Relaxed surfaces of Au4CsSb12 (Im-3)

Miller indices refer to the conventional cell with roughly a = 9.8 Å. A slab's termination, or an adsorbate's site, needn't be the most stable one. Unless it was free, the lattice is the bulk crystal's, which may come from another functional.

A (310) slab with OH added as an adsorbate (12 Au, 3 Cs, 1 H, 1 O and 36 Sb atoms), relaxed in RPBE with the first 27 atoms held:
53
Lattice="10.06 0 0 -5.03 15.9062 0 0 0 25.9237" pbc="T T F"
Cs 4.965 3.064 7.15
Sb -0.02 12.331 7.783
Sb 1.399 1.599 8.092
Sb 5.358 7.2 8.064
Sb 8.578 1.67 8.165
Au 2.825 6.299 8.196
Sb -3.579 13.788 8.18
Sb 3.576 13.795 8.177
Sb 1.411 8.649 8.745
Au -2.504 11.243 8.72
Au 2.501 11.273 8.68
Sb -1.541 8.567 8.752
Sb 8.525 4.511 9.05
Sb 5.029 10.007 8.975
Sb -0.006 14.849 9.178
Sb 1.351 4.318 9.279
Au -2.671 15.797 10.083
Au 2.643 15.767 10.106
Sb 5.014 6.169 10.785
Sb 1.431 11.26 11.333
Sb -1.46 11.247 11.369
Sb -1.528 7.591 11.511
Sb 1.528 7.617 11.513
Sb -0.016 0.615 11.612
Au 7.488 4.789 11.601
Cs 5.024 12.725 11.712
Au 2.458 4.754 11.823
Sb 5.026 8.936 11.836
Sb 6.559 1.948 11.915
Sb 3.492 1.965 11.912
Sb -1.447 14.191 12.036
Sb 1.43 14.181 12.083
Sb -0.017 3.383 12.636
Au 2.592 9.671 13.328
Au -2.596 9.653 13.365
Sb 6.382 5.208 14.142
Sb 3.493 5.009 14.371
Sb 5.034 15.436 14.45
Sb 0.003 10.388 14.58
Sb 6.446 0.892 14.663
Sb 3.479 0.98 14.654
Au -2.5 14.195 14.684
Au 2.509 14.158 14.73
Au 7.847 3.23 15.233
Sb 3.555 7.852 15.229
Sb 3.579 11.635 15.217
Sb -3.566 11.655 15.217
Sb 0.332 2.352 15.345
Sb 6.442 7.924 15.303
Sb -0.016 13.136 15.643
O 0.007 9.431 16.467
Cs -0.082 6.482 16.802
H 0.032 10.134 17.139

A (310) slab with OH added as an adsorbate (12 Au, 3 Cs, 1 H, 1 O and 36 Sb atoms), relaxed in RPBE with the first 27 atoms held:
53
Lattice="10.06 0 0 -5.03 15.9062 0 0 0 25.9237" pbc="T T F"
Cs 4.965 3.064 7.15
Sb -0.02 12.331 7.783
Sb 1.399 1.599 8.092
Sb 5.358 7.2 8.064
Sb 8.578 1.67 8.165
Au 2.825 6.299 8.196
Sb -3.579 13.788 8.18
Sb 3.576 13.795 8.177
Sb 1.411 8.649 8.745
Au -2.504 11.243 8.72
Au 2.501 11.273 8.68
Sb -1.541 8.567 8.752
Sb 8.525 4.511 9.05
Sb 5.029 10.007 8.975
Sb -0.006 14.849 9.178
Sb 1.351 4.318 9.279
Au -2.671 15.797 10.083
Au 2.643 15.767 10.106
Sb 5.014 6.169 10.785
Sb 1.431 11.26 11.333
Sb -1.46 11.247 11.369
Sb -1.528 7.591 11.511
Sb 1.528 7.617 11.513
Sb -0.016 0.615 11.612
Au 7.488 4.789 11.601
Cs 5.024 12.725 11.712
Au 2.458 4.754 11.823
Sb 6.397 2.098 11.568
Sb 4.999 8.932 11.788
Sb 3.478 1.918 12.045
Sb -1.487 14.199 12.072
Sb 1.404 14.199 12.067
Sb -0.035 3.356 12.64
Au -2.716 9.632 13.306
Au 2.611 9.647 13.311
Au 7.602 2.486 14.056
Sb 6.379 5.152 14.181
Sb -0.076 10.567 14.197
Sb 3.515 5.042 14.353
Sb 4.921 15.36 14.451
Au -2.606 14.167 14.707
Sb 3.246 0.969 14.814
Au 2.396 14.02 14.82
Sb 6.155 0.546 15.217
Sb -3.62 11.602 15.245
Sb -0.01 2.259 15.343
Sb 3.528 7.882 15.278
Sb 6.41 7.927 15.304
Sb 3.543 11.539 15.271
Sb -0.179 13.024 15.697
Cs -0.085 6.411 15.947
O 6.258 0.746 17.241
H 5.612 1.414 17.53

A (310) slab with O2H added as an adsorbate (12 Au, 3 Cs, 1 H, 2 O and 36 Sb atoms), relaxed in RPBE with the first 27 atoms held:
54
Lattice="10.06 0 0 -5.03 15.9062 0 0 0 25.9237" pbc="T T F"
Cs 4.965 3.064 7.15
Sb -0.02 12.331 7.783
Sb 1.399 1.599 8.092
Sb 5.358 7.2 8.064
Sb 8.578 1.67 8.165
Au 2.825 6.299 8.196
Sb -3.579 13.788 8.18
Sb 3.576 13.795 8.177
Sb 1.411 8.649 8.745
Au -2.504 11.243 8.72
Au 2.501 11.273 8.68
Sb -1.541 8.567 8.752
Sb 8.525 4.511 9.05
Sb 5.029 10.007 8.975
Sb -0.006 14.849 9.178
Sb 1.351 4.318 9.279
Au -2.671 15.797 10.083
Au 2.643 15.767 10.106
Sb 5.014 6.169 10.785
Sb 1.431 11.26 11.333
Sb -1.46 11.247 11.369
Sb -1.528 7.591 11.511
Sb 1.528 7.617 11.513
Sb -0.016 0.615 11.612
Au 7.488 4.789 11.601
Cs 5.024 12.725 11.712
Au 2.458 4.754 11.823
Sb 5.026 8.936 11.846
Sb 6.561 1.947 11.919
Sb 3.494 1.968 11.91
Sb -1.452 14.192 12.044
Sb 1.425 14.181 12.082
Sb -0.017 3.381 12.641
Au 2.595 9.671 13.331
Au -2.602 9.651 13.372
Sb 6.391 5.213 14.146
Sb 3.502 5.009 14.366
Sb -0.005 10.423 14.495
Sb 5.024 15.431 14.453
Sb 6.445 0.895 14.67
Sb 3.476 0.984 14.651
Au -2.506 14.201 14.69
Au 2.494 14.159 14.736
Au 7.856 3.231 15.229
Sb 3.549 7.845 15.221
Sb 3.578 11.641 15.223
Sb -3.582 11.664 15.22
Sb 0.337 2.341 15.346
Sb 6.439 7.924 15.317
Sb -0.025 13.137 15.655
O -0.304 9.257 16.3
Cs -0.038 6.429 17.045
O 0.551 9.584 17.478
H 0.065 10.347 17.848

A (310) slab with O2H added as an adsorbate (12 Au, 3 Cs, 1 H, 2 O and 36 Sb atoms), relaxed in RPBE with the first 27 atoms held:
54
Lattice="10.06 0 0 -5.03 15.9062 0 0 0 25.9237" pbc="T T F"
Cs 4.965 3.064 7.15
Sb -0.02 12.331 7.783
Sb 1.399 1.599 8.092
Sb 5.358 7.2 8.064
Sb 8.578 1.67 8.165
Au 2.825 6.299 8.196
Sb -3.579 13.788 8.18
Sb 3.576 13.795 8.177
Sb 1.411 8.649 8.745
Au -2.504 11.243 8.72
Au 2.501 11.273 8.68
Sb -1.541 8.567 8.752
Sb 8.525 4.511 9.05
Sb 5.029 10.007 8.975
Sb -0.006 14.849 9.178
Sb 1.351 4.318 9.279
Au -2.671 15.797 10.083
Au 2.643 15.767 10.106
Sb 5.014 6.169 10.785
Sb 1.431 11.26 11.333
Sb -1.46 11.247 11.369
Sb -1.528 7.591 11.511
Sb 1.528 7.617 11.513
Sb -0.016 0.615 11.612
Au 7.488 4.789 11.601
Cs 5.024 12.725 11.712
Au 2.458 4.754 11.823
Sb 5.062 8.948 11.792
Sb 6.581 1.947 11.905
Sb 3.519 1.967 11.862
Sb -1.451 14.208 12.039
Sb 1.432 14.195 12.077
Sb -0.021 3.397 12.607
Au -2.666 9.668 13.369
Au 2.661 9.845 13.391
Sb 6.42 5.202 14.163
Sb -0.015 10.66 14.255
Sb 3.529 4.723 14.378
Sb 5.042 15.497 14.461
Sb 3.495 1.09 14.634
Sb 6.458 0.94 14.669
Au 2.511 14.235 14.741
Au -2.499 14.281 14.682
Sb 3.717 7.667 14.766
Sb -3.545 11.728 15.245
Sb 0.371 2.41 15.333
Au 7.877 3.237 15.311
Sb 3.621 11.753 15.299
Sb 6.54 7.912 15.371
Sb -0.026 13.201 15.614
O 2.515 7.44 16.519
H 1.985 9.325 16.637
Cs -0.116 6.337 17.233
O 2.167 8.647 17.327

A (310) slab with O2H added as an adsorbate (12 Au, 3 Cs, 1 H, 2 O and 36 Sb atoms), relaxed in RPBE with the first 27 atoms held:
54
Lattice="10.06 0 0 -5.03 15.9062 0 0 0 25.9237" pbc="T T F"
Cs 4.965 3.064 7.15
Sb -0.02 12.331 7.783
Sb 1.399 1.599 8.092
Sb 5.358 7.2 8.064
Sb 8.578 1.67 8.165
Au 2.825 6.299 8.196
Sb -3.579 13.788 8.18
Sb 3.576 13.795 8.177
Sb 1.411 8.649 8.745
Au -2.504 11.243 8.72
Au 2.501 11.273 8.68
Sb -1.541 8.567 8.752
Sb 8.525 4.511 9.05
Sb 5.029 10.007 8.975
Sb -0.006 14.849 9.178
Sb 1.351 4.318 9.279
Au -2.671 15.797 10.083
Au 2.643 15.767 10.106
Sb 5.014 6.169 10.785
Sb 1.431 11.26 11.333
Sb -1.46 11.247 11.369
Sb -1.528 7.591 11.511
Sb 1.528 7.617 11.513
Sb -0.016 0.615 11.612
Au 7.488 4.789 11.601
Cs 5.024 12.725 11.712
Au 2.458 4.754 11.823
Sb 6.376 2.106 11.518
Sb 4.997 8.932 11.787
Sb 3.468 1.907 12.052
Sb -1.486 14.202 12.072
Sb 1.406 14.199 12.069
Sb -0.036 3.358 12.636
Au -2.72 9.634 13.304
Au 2.61 9.647 13.31
Au 7.604 2.483 13.997
Sb 6.372 5.16 14.18
Sb -0.079 10.555 14.196
Sb 3.509 5.044 14.353
Sb 4.912 15.357 14.449
Au -2.611 14.174 14.705
Sb 3.231 0.975 14.832
Au 2.379 14.021 14.817
Sb 6.156 0.579 15.167
Sb -3.623 11.604 15.243
Sb -0.024 2.255 15.336
Sb 3.52 7.884 15.281
Sb 6.409 7.927 15.302
Sb 3.538 11.538 15.271
Sb -0.193 13.019 15.686
Cs -0.098 6.34 16.112
O 6.395 1.059 17.18
O 5.433 0.265 17.983
H 1.007 15.502 18.362

A (310) slab (12 Au, 3 Cs and 36 Sb atoms), relaxed in RPBE with the first 27 atoms held:
51
Lattice="10.06 0 0 -5.03 15.9062 0 0 0 25.9237" pbc="T T F"
Cs 4.965 3.064 7.15
Sb -0.02 12.331 7.783
Sb 1.399 1.599 8.092
Sb 5.358 7.2 8.064
Sb 8.578 1.67 8.165
Au 2.825 6.299 8.196
Sb -3.579 13.788 8.18
Sb 3.576 13.795 8.177
Sb 1.411 8.649 8.745
Au -2.504 11.243 8.72
Au 2.501 11.273 8.68
Sb -1.541 8.567 8.752
Sb 8.525 4.511 9.05
Sb 5.029 10.007 8.975
Sb -0.006 14.849 9.178
Sb 1.351 4.318 9.279
Au -2.671 15.797 10.083
Au 2.643 15.767 10.106
Sb 5.014 6.169 10.785
Sb 1.431 11.26 11.333
Sb -1.46 11.247 11.369
Sb -1.528 7.591 11.511
Sb 1.528 7.617 11.513
Sb -0.016 0.615 11.612
Au 7.488 4.789 11.601
Cs 5.024 12.725 11.712
Au 2.458 4.754 11.823
Sb 5.018 8.942 11.803
Sb 6.558 1.948 11.921
Sb 3.495 1.965 11.915
Sb -1.457 14.202 12.038
Sb 1.429 14.19 12.072
Sb -0.018 3.384 12.639
Au -2.681 9.669 13.342
Au 2.66 9.695 13.314
Sb 6.382 5.248 14.148
Sb -0.003 10.634 14.217
Sb 3.497 5.037 14.375
Sb 5.026 15.46 14.45
Sb 6.447 0.926 14.681
Sb 3.472 1.012 14.668
Au -2.509 14.237 14.688
Au 2.503 14.204 14.728
Au 7.854 3.266 15.225
Sb -3.584 11.69 15.236
Sb 3.581 11.678 15.24
Sb 3.549 7.885 15.254
Sb 6.428 7.966 15.332
Sb 0.332 2.362 15.355
Sb -0.02 13.166 15.61
Cs -0.068 6.531 16.216
